Relaxed crystal structures

Ba3Zn3N4 (P-62m), relaxed in r2SCAN:
{"group": "P-62m", "cell": {"a": 8.583, "c": 3.565}, "sites": [["Ba", "3f", 0.2389, 0, 0], ["Zn", "3g", 0.59, 0, 0.5], ["N", "1b", 0, 0, 0.5], ["N", "3f", 0.6188, 0, 0]]}

Ba3Zn3N4 (C2/m), relaxed in r2SCAN:
{"group": "C2/m", "cell": {"a": 16.041, "b": 3.815, "c": 6.142, "beta": 100.7}, "sites": [["Ba", "2a", 0, 0, 0], ["Ba", "4i", 0.8287, 0, 0.4029], ["Zn", "2d", 0, 0.5, 0.5], ["Zn", "4i", 0.3176, 0, -0.0088], ["N", "4i", 0.4252, 0, 0.2434], ["N", "4i", 0.7936, 0, 0.8413]]}

Ba3Zn3N4 (P4/mmm), relaxed in r2SCAN:
{"group": "P4/mmm", "cell": {"a": 4.139, "c": 35.63}, "sites": [["Ba", "1a", 0, 0, 0], ["Zn", "2h", 0.5, 0.5, 0.0456], ["Zn", "4i", 0, 0.5, 0.0865], ["Zn", "2g", 0, 0, 0.1309], ["N", "2g", 0, 0, 0.1828], ["Ba", "2h", 0.5, 0.5, 0.1791], ["Ba", "2g", 0, 0, 0.2629], ["N", "2h", 0.5, 0.5, 0.2544], ["N", "2h", 0.5, 0.5, 0.2891], ["Ba", "2h", 0.5, 0.5, 0.3626], ["N", "2g", 0, 0, 0.3372], ["N", "2g", 0, 0, 0.3721], ["Ba", "2g", 0, 0, 0.4456], ["N", "2h", 0.5, 0.5, 0.4488], ["Zn", "1d", 0.5, 0.5, 0.5]]}

Ba3Zn3N4 (P-1), relaxed in r2SCAN:
{"group": "P-1", "cell": {"a": 5.555, "b": 6.545, "c": 8.313, "alpha": 57.57, "beta": 89.34, "gamma": 118.83}, "sites": [["Ba", "1b", 0, 0, 0.5], ["Ba", "2i", 0.3798, 0.7786, 0.8606], ["Zn", "1g", 0, 0.5, 0.5], ["Zn", "2i", 0.8884, 0.7551, 0.1705], ["N", "2i", 0.0928, 0.151, 0.1096], ["N", "2i", 0.7774, 0.3511, 0.3844]]}

Ba3Zn3N4 (Pnna), relaxed in r2SCAN:
{"group": "Pnna", "cell": {"a": 6.388, "b": 10.34, "c": 11.674}, "sites": [["Ba", "4c", 0.25, 0, 0.6851], ["Ba", "8e", 0.1532, 0.3145, 0.5462], ["Zn", "4d", 0.1836, 0.25, 0.25], ["Zn", "4c", 0.25, 0, 0.3969], ["Zn", "4c", 0.25, 0, 0.1788], ["N", "8e", 0.371, 0.1588, 0.3838], ["N", "8e", 0.0086, 0.0993, 0.1592]]}

BaZn4 (I4/mmm), no spin, relaxed in r2SCAN:
{"group": "I4/mmm", "cell": {"a": 4.485, "c": 10.946}, "sites": [["Ba", "2a", 0, 0, 0], ["Zn", "4d", 0, 0.5, 0.25], ["Zn", "4e", 0, 0, 0.3665]]}

Ba3Zn3N4 (Pmmm), relaxed in r2SCAN:
{"group": "Pmmm", "cell": {"a": 4.145, "b": 4.158, "c": 93.647}, "sites": [["Ba", "1a", 0, 0, 0], ["Zn", "2t", 0.5, 0.5, 0.0168], ["Zn", "2r", 0, 0.5, 0.0325], ["Zn", "2s", 0.5, 0, 0.0321], ["Zn", "2q", 0, 0, 0.05], ["Zn", "2t", 0.5, 0.5, 0.0503], ["Zn", "2s", 0.5, 0, 0.0657], ["Ba", "2r", 0, 0.5, 0.0823], ["Zn", "2s", 0.5, 0, 0.0992], ["Zn", "2q", 0, 0, 0.1149], ["Zn", "2t", 0.5, 0.5, 0.1148], ["Zn", "2r", 0, 0.5, 0.1319], ["N", "2r", 0, 0.5, 0.1515], ["Ba", "2s", 0.5, 0, 0.1524], ["Ba", "2r", 0, 0.5, 0.1796], ["N", "2s", 0.5, 0, 0.1817], ["Zn", "2s", 0.5, 0, 0.2011], ["N", "2s", 0.5, 0, 0.2206], ["Ba", "2r", 0, 0.5, 0.2224], ["Ba", "2s", 0.5, 0, 0.2484], ["N", "2r", 0, 0.5, 0.2511], ["Zn", "2r", 0, 0.5, 0.2705], ["N", "2r", 0, 0.5, 0.29], ["Ba", "2s", 0.5, 0, 0.2897], ["Ba", "2r", 0, 0.5, 0.3213], ["N", "2s", 0.5, 0, 0.3174], ["N", "2s", 0.5, 0, 0.3307], ["Ba", "2s", 0.5, 0, 0.3584], ["N", "2r", 0, 0.5, 0.351], ["N", "2r", 0, 0.5, 0.3642], ["Ba", "2r", 0, 0.5, 0.3936], ["N", "2s", 0.5, 0, 0.3872], ["N", "2s", 0.5, 0, 0.4005], ["Ba", "2s", 0.5, 0, 0.4291], ["N", "2r", 0, 0.5, 0.4224], ["N", "2r", 0, 0.5, 0.4356], ["Ba", "2r", 0, 0.5, 0.4645], ["N", "2s", 0.5, 0, 0.4579], ["N", "2s", 0.5, 0, 0.4712], ["Ba", "1d", 0.5, 0, 0.5], ["N", "2r", 0, 0.5, 0.4934]]}

Ba3Zn3N4 (I-43m), relaxed in r2SCAN:
{"group": "I-43m", "cell": {"a": 11.353}, "sites": [["Ba", "24g", 0.1282, 0.1282, 0.6099], ["Zn", "24g", 0.1809, 0.1809, 0.0264], ["N", "8c", 0.8563, 0.8563, 0.8563], ["N", "24g", 0.1095, 0.1095, 0.3255]]}

Ba3Zn3N4 (Cm), no spin, relaxed in r2SCAN:
{"group": "Cm", "cell": {"a": 11.882, "b": 8.582, "c": 4.052, "beta": 95.36}, "sites": [["Ba", "2a", 0, 0, 0], ["Ba", "4b", 0.2296, 0.2782, 0.3129], ["Zn", "2a", 0.3031, 0, 0.7848], ["Zn", "4b", 0.008, 0.3602, 0.7361], ["N", "2a", 0.1491, 0, 0.5615], ["N", "2a", 0.6268, 0, 0.6938], ["N", "4b", 0.3751, 0.2218, 0.8395]]}

Ba3Zn3N4 (C2/m), relaxed in r2SCAN:
{"group": "C2/m", "cell": {"a": 22.029, "b": 4.23, "c": 5.21, "beta": 101.85}, "sites": [["Ba", "2d", 0, 0.5, 0.5], ["Ba", "4i", 0.6904, 0, 0.6404], ["Zn", "2a", 0, 0, 0], ["Zn", "4i", 0.1248, 0, 0.0769], ["N", "4i", 0.058, 0, 0.7973], ["N", "4i", 0.1925, 0, 0.33]]}

Ba3Zn3N4 (C2/m), relaxed in r2SCAN:
{"group": "C2/m", "cell": {"a": 12.024, "b": 5.99, "c": 7.922, "beta": 127.29}, "sites": [["Ba", "2c", 0, 0, 0.5], ["Ba", "4i", 0.631, 0, 0.9536], ["Zn", "2a", 0, 0, 0], ["Zn", "4f", 0.25, 0.25, 0.5], ["N", "4i", 0.1088, 0, 0.9095], ["N", "4i", 0.2927, 0, 0.6575]]}

Ba3Zn3N4 (P1), no spin, relaxed in r2SCAN:
{"group": "P1", "cell": {"a": 7.72, "b": 5.965, "c": 6.692, "alpha": 111.38, "beta": 128.41, "gamma": 90.07}, "sites": [["Ba", "1a", 0, 0.07, 0.5], ["Ba", "1a", 0.0194, 0.4924, 0.0782], ["Ba", "1a", 0.3794, 0.7663, 0.9444], ["Zn", "1a", 0.5289, 0.3526, 0.475], ["Zn", "1a", 0.6567, 0.8878, 0.6819], ["Zn", "1a", 0.6645, 0.4068, 0.2237], ["N", "1a", 0.3609, 0.3109, 0.0699], ["N", "1a", 0.6409, 0.6745, 0.8119], ["N", "1a", 0.6858, 0.0931, 0.5529], ["N", "1a", 0.9741, 0.4969, 0.4308]]}

Ba3Zn3N4 (P-1), relaxed in r2SCAN:
{"group": "P-1", "cell": {"a": 5.461, "b": 7.567, "c": 8.003, "alpha": 51.88, "beta": 70.04, "gamma": 64.93}, "sites": [["Ba", "1h", 0.5, 0.5, 0.5], ["Ba", "2i", 0.1875, 0.4246, 0.22], ["Zn", "1a", 0, 0, 0], ["Zn", "2i", 0.8615, 0.0558, 0.2958], ["N", "2i", 0.99, 0.7843, 0.294], ["N", "2i", 0.7259, 0.3484, 0.2328]]}

Ba3Zn3N4 (C2), relaxed in r2SCAN:
{"group": "C2", "cell": {"a": 13.126, "b": 5.89, "c": 6.388, "beta": 115.86}, "sites": [["Ba", "2b", 0, 0.02, 0.5], ["Ba", "4c", 0.3169, 0.935, 0.8893], ["Zn", "2a", 0, 0.9226, 0], ["Zn", "4c", 0.2215, 0.9294, 0.3385], ["N", "4c", 0.1356, 0.9178, 0.9842], ["N", "4c", 0.3159, 0.6839, 0.5114]]}

Ba3Zn3N4 (Pmmn), relaxed in r2SCAN:
{"group": "Pmmn", "origin": 2, "cell": {"a": 4.124, "b": 4.133, "c": 93.991}, "sites": [["Ba", "2a", 0.75, 0.75, 0.0143], ["N", "2a", 0.25, 0.25, 0.0144], ["Zn", "2a", 0.25, 0.25, 0.0338], ["Zn", "2b", 0.25, 0.75, 0.0497], ["Zn", "2b", 0.75, 0.25, 0.05], ["Zn", "2a", 0.25, 0.25, 0.0671], ["Zn", "2a", 0.75, 0.75, 0.0669], ["Zn", "2b", 0.25, 0.75, 0.083], ["N", "2b", 0.25, 0.75, 0.1025], ["Ba", "2b", 0.75, 0.25, 0.1024], ["Ba", "2b", 0.25, 0.75, 0.1309], ["N", "2b", 0.75, 0.25, 0.1315], ["Zn", "2b", 0.75, 0.25, 0.1509], ["Zn", "2a", 0.25, 0.25, 0.1684], ["Zn", "2a", 0.75, 0.75, 0.1683], ["Zn", "2b", 0.25, 0.75, 0.1857], ["N", "2b", 0.25, 0.75, 0.2053], ["Ba", "2b", 0.75, 0.25, 0.2058], ["Ba", "2b", 0.25, 0.75, 0.2331], ["N", "2b", 0.75, 0.25, 0.2354], ["Zn", "2b", 0.75, 0.25, 0.2547], ["N", "2b", 0.75, 0.25, 0.2742], ["Ba", "2b", 0.25, 0.75, 0.2759], ["Ba", "2b", 0.75, 0.25, 0.3019], ["N", "2b", 0.25, 0.75, 0.3047], ["Zn", "2b", 0.25, 0.75, 0.3241], ["N", "2b", 0.25, 0.75, 0.3435], ["Ba", "2b", 0.75, 0.25, 0.3434], ["Ba", "2b", 0.25, 0.75, 0.3749], ["N", "2b", 0.75, 0.25, 0.371], ["N", "2b", 0.75, 0.25, 0.3842], ["Ba", "2b", 0.75, 0.25, 0.4118], ["N", "2b", 0.25, 0.75, 0.4045], ["N", "2b", 0.25, 0.75, 0.4176], ["Ba", "2b", 0.25, 0.75, 0.4469], ["N", "2b", 0.75, 0.25, 0.4406], ["N", "2b", 0.75, 0.25, 0.4538], ["Ba", "2b", 0.75, 0.25, 0.4824], ["N", "2b", 0.25, 0.75, 0.4756], ["N", "2b", 0.25, 0.75, 0.4888]]}

Ba3Zn3N4 (P-1), relaxed in r2SCAN:
{"group": "P-1", "cell": {"a": 4.256, "b": 4.336, "c": 25.853, "alpha": 85.95, "beta": 88.57, "gamma": 60.98}, "sites": [["Ba", "2i", 0.036, 0.0204, 0.1975], ["Ba", "2i", 0.252, 0.3962, 0.9318], ["Ba", "2i", 0.3673, 0.2876, 0.4384], ["Zn", "2i", 0.0341, 0.9835, 0.332], ["Zn", "2i", 0.2988, 0.346, 0.6825], ["Zn", "2i", 0.367, 0.3262, 0.3035], ["N", "2i", 0.0698, 0.8646, 0.487], ["N", "2i", 0.1416, 0.9244, 0.0124], ["N", "2i", 0.3326, 0.437, 0.1488], ["N", "2i", 0.468, 0.1684, 0.1235]]}

BaZn3 (R-3m), no spin, relaxed in r2SCAN:
{"group": "R-3m", "cell": {"a": 4.361, "c": 17.792}, "sites": [["Ba", "3a", 0, 0, 0], ["Zn", "3b", 0, 0, 0.5], ["Zn", "6c", 0, 0, 0.1912]]}
